Relaxed structures from a DFT study of SiCl4 adsorbed on Mo/Si-terminated tetragonal MoSi2(110)

They can include metastable forms and reference structures, such as a clean host or a free molecule. Learned potentials proposed many of the starting structures, and made any amorphous part.

A slab (Cl4Mo28Si57), relaxed in rev-vdW-DF2 with the first 42 atoms held:
89
Lattice="12.0174 0 0 -6.0044 10.4182 0 0 0 25" pbc="T T F"
Si 10.746 0.245 6
Mo 8.155 0.744 6
Si 5.564 1.243 6
Si 3.021 1.733 6
Mo 0.43 2.232 6
Si 9.857 2.732 6
Si 7.314 3.222 6
Mo 4.723 3.721 6
Si 2.132 4.22 6
Si -0.411 4.71 6
Mo -3.002 5.209 6
Si 6.424 5.708 6
Si 3.881 6.198 6
Mo 1.29 6.697 6
Si -1.301 7.197 6
Si -3.844 7.686 6
Mo 5.583 8.186 6
Si 2.992 8.685 6
Si 0.449 9.175 6
Mo -2.142 9.674 6
Si -4.733 10.173 6
Mo 0 0 8.274
Si 9.426 0.499 8.274
Si 6.884 0.989 8.274
Mo 4.293 1.488 8.274
Si 1.702 1.988 8.274
Si -0.841 2.477 8.274
Mo 8.585 2.977 8.274
Si 5.994 3.476 8.274
Si 3.451 3.966 8.274
Mo 0.86 4.465 8.274
Si -1.731 4.964 8.274
Si 7.744 5.454 8.274
Mo 5.153 5.953 8.274
Si 2.562 6.452 8.274
Si 0.019 6.942 8.274
Mo -2.572 7.441 8.274
Si 6.854 7.941 8.274
Si 4.312 8.431 8.274
Mo 1.721 8.93 8.274
Si -0.871 9.429 8.274
Si -3.413 9.919 8.274
Mo 8.157 0.741 10.514
Mo 0.426 2.222 10.52
Mo 4.724 3.711 10.524
Mo -2.997 5.215 10.522
Mo 1.295 6.699 10.511
Mo 5.582 8.201 10.521
Si 10.738 0.247 10.571
Si 5.572 1.245 10.575
Si 3.031 1.73 10.575
Si 9.858 2.731 10.562
Si 7.312 3.22 10.567
Si 2.135 4.222 10.561
Si -0.411 4.711 10.567
Si 6.426 5.707 10.555
Si 3.882 6.199 10.559
Si -1.293 7.192 10.573
Si -3.836 7.687 10.576
Si 2.993 8.685 10.57
Si 0.452 9.174 10.56
Mo -2.141 9.674 10.55
Si -4.737 10.174 10.595
Mo 8.59 2.975 12.711
Mo 0.865 4.46 12.713
Mo 5.158 5.962 12.704
Mo 1.714 8.924 12.721
Mo 12.008 0.004 12.783
Si 9.395 0.495 12.831
Si 6.924 0.99 12.823
Mo 4.298 1.516 12.781
Si 1.683 2.008 12.767
Si -0.822 2.501 12.819
Si 5.977 3.503 12.823
Si 3.477 4.001 12.816
Si -1.752 4.939 12.824
Si 7.755 5.42 12.813
Si 2.541 6.457 12.823
Si 0.048 6.931 12.812
Mo -2.576 7.413 12.777
Si 6.827 7.924 12.771
Si 4.324 8.412 12.822
Si -0.873 9.429 12.793
Si -3.405 9.921 12.959
Cl 3.985 1.407 15.304
Cl -2.807 7.644 15.297
Cl -5.745 10.37 15.348
Si -3.463 9.936 15.412
Cl -3.384 9.915 17.503

A slab (Cl4Mo28Si57), relaxed in rev-vdW-DF2 with the first 42 atoms held:
89
Lattice="12.0174 0 0 -6.0044 10.4182 0 0 0 25" pbc="T T F"
Si 10.746 0.245 6
Mo 8.155 0.744 6
Si 5.564 1.243 6
Si 3.021 1.733 6
Mo 0.43 2.232 6
Si 9.857 2.732 6
Si 7.314 3.222 6
Mo 4.723 3.721 6
Si 2.132 4.22 6
Si -0.411 4.71 6
Mo -3.002 5.209 6
Si 6.424 5.708 6
Si 3.881 6.198 6
Mo 1.29 6.697 6
Si -1.301 7.197 6
Si -3.844 7.686 6
Mo 5.583 8.186 6
Si 2.992 8.685 6
Si 0.449 9.175 6
Mo -2.142 9.674 6
Si -4.733 10.173 6
Mo 0 0 8.274
Si 9.426 0.499 8.274
Si 6.884 0.989 8.274
Mo 4.293 1.488 8.274
Si 1.702 1.988 8.274
Si -0.841 2.477 8.274
Mo 8.585 2.977 8.274
Si 5.994 3.476 8.274
Si 3.451 3.966 8.274
Mo 0.86 4.465 8.274
Si -1.731 4.964 8.274
Si 7.744 5.454 8.274
Mo 5.153 5.953 8.274
Si 2.562 6.452 8.274
Si 0.019 6.942 8.274
Mo -2.572 7.441 8.274
Si 6.854 7.941 8.274
Si 4.312 8.431 8.274
Mo 1.721 8.93 8.274
Si -0.871 9.429 8.274
Si -3.413 9.919 8.274
Mo 8.161 0.75 10.52
Mo 0.439 2.232 10.512
Mo 4.72 3.731 10.52
Mo -2.997 5.2 10.532
Mo 1.291 6.698 10.511
Mo 5.583 8.177 10.521
Mo -2.137 9.677 10.512
Si 10.75 0.245 10.563
Si 5.569 1.247 10.561
Si 3.023 1.734 10.564
Si 9.859 2.727 10.58
Si 7.322 3.232 10.583
Si 2.133 4.223 10.572
Si -0.411 4.709 10.56
Si 6.429 5.702 10.617
Si 3.875 6.2 10.567
Si -1.302 7.2 10.57
Si -3.835 7.673 10.573
Si 2.994 8.683 10.559
Si 0.446 9.175 10.564
Si -4.726 10.168 10.559
Mo 4.302 1.497 12.712
Mo 0.849 4.467 12.72
Mo -2.566 7.457 12.734
Mo 1.723 8.932 12.708
Mo -5.994 10.402 12.712
Si 9.412 0.476 12.814
Si 6.901 0.978 12.814
Si 1.68 1.992 12.822
Si -0.793 2.458 12.799
Mo 8.617 2.94 12.79
Si 5.987 3.486 12.787
Si 3.468 3.955 12.825
Si -1.747 5.021 12.799
Mo 5.12 5.967 12.781
Si 2.527 6.448 12.815
Si 0.054 6.947 12.821
Si 6.865 7.941 12.79
Si 4.327 8.474 12.797
Si -0.891 9.433 12.816
Si -3.386 9.934 12.81
Si 7.75 5.474 13.166
Cl 9.034 3.263 15.247
Cl 5.321 6.361 15.29
Si 7.267 4.997 15.476
Cl 6.024 3.408 16.095
Cl 8.091 5.93 17.132
